Relaxed crystal structures

Tl2MoCl6 (I4/mmm), relaxed in r2SCAN+U:
{"group": "I4/mmm", "cell": {"a": 6.882, "c": 10.343}, "sites": [["Tl", "4d", 0, 0.5, 0.25], ["Mo", "2a", 0, 0, 0], ["Cl", "4e", 0, 0, 0.2357], ["Cl", "8h", 0.2442, 0.2442, 0]]}

CsMoCl4 (Cmcm), relaxed in r2SCAN+U:
{"group": "Cmcm", "cell": {"a": 4.996, "b": 16.234, "c": 9.789}, "sites": [["Cs", "4c", 0.5, 0.1866, 0.25], ["Mo", "4a", 0, 0, 0], ["Cl", "4b", 0.5, 0, 0], ["Cl", "4c", 0, 0.0281, 0.25], ["Cl", "8f", 0, 0.1497, 0.9782]]}

MoReCl7 (P1), relaxed in r2SCAN+U:
{"group": "P1", "cell": {"a": 6.202, "b": 6.159, "c": 6.383, "alpha": 99.31, "beta": 96, "gamma": 101.82}, "sites": [["Mo", "1a", 0, 0, 0], ["Re", "1a", 0.5676, 0.2997, 0.1561], ["Cl", "1a", 0.3472, 0.9557, 0.2117], ["Cl", "1a", 0.2424, 0.3546, 0.9501], ["Cl", "1a", 0.6599, 0.0893, 0.8299], ["Cl", "1a", 0.8868, 0.2167, 0.3346], ["Cl", "1a", 0.7796, 0.6327, 0.0734], ["Cl", "1a", 0.0726, 0.808, 0.677], ["Cl", "1a", 0.4914, 0.4892, 0.4635]]}

NbMoCl6 (C2), relaxed in r2SCAN+U:
{"group": "C2", "cell": {"a": 6.223, "b": 10.799, "c": 6.522, "beta": 108.53}, "sites": [["Mo", "2a", 0, 0.173, 0], ["Nb", "2a", 0, 0.8288, 0], ["Cl", "4c", 0.2268, 0.0025, 0.2236], ["Cl", "4c", 0.2461, 0.3285, 0.2356], ["Cl", "4c", 0.2526, 0.6761, 0.2355]]}

WMoCl6 (C2), relaxed in r2SCAN+U:
{"group": "C2", "cell": {"a": 6.255, "b": 10.831, "c": 6.446, "beta": 108.32}, "sites": [["Mo", "2a", 0, 0.1667, 0], ["W", "2a", 0, 0.8336, 0], ["Cl", "4c", 0.2262, -0.0001, 0.2308], ["Cl", "4c", 0.2487, 0.3263, 0.2298], ["Cl", "4c", 0.248, 0.6742, 0.2298]]}

KMoCl3 (C2/c), relaxed in r2SCAN+U:
{"group": "C2/c", "cell": {"a": 6.911, "b": 11.952, "c": 7.14, "beta": 81.18}, "sites": [["K", "4e", 0, 0.3313, 0.25], ["Mo", "4a", 0, 0, 0], ["Cl", "4e", 0, 0.8491, 0.25], ["Cl", "8f", 0.2661, 0.0958, 0.1379]]}

KCdCl3 (C2/c), no spin, relaxed in r2SCAN+U:
{"group": "C2/c", "cell": {"a": 7.008, "b": 12.383, "c": 6.637, "beta": 76.81}, "sites": [["K", "4e", 0, 0.3179, 0.25], ["Cd", "4a", 0, 0, 0], ["Cl", "4e", 0, 0.8343, 0.25], ["Cl", "8f", 0.2594, 0.0844, 0.1745]]}
